Relaxed point defects in SbMoNb2 (P42/mmc)

Each is one defect in a periodic cell, named by the atoms that it adds and removes. Nearby atoms may have rearranged, and its site needn't be the most stable one. Unless it was free, the lattice is the bulk crystal's, which may come from another functional.

One interstitial H atom (HMo2Nb4Sb2), relaxed in r2SCAN with the lattice free:
9
Lattice="5.2545 0 0 0 5.2536 0 5.2545 5.2536 5.2373" pbc="T T T"
H 1.219 0.076 0.007
Nb 2.637 1.395 0.007
Sb 5.232 2.702 0.007
Nb 2.637 4.01 0.007
Mo 5.177 5.329 1.354
Nb 3.919 2.702 2.625
Nb 6.531 2.702 2.625
Sb 7.842 5.329 2.625
Mo 5.177 5.329 3.897
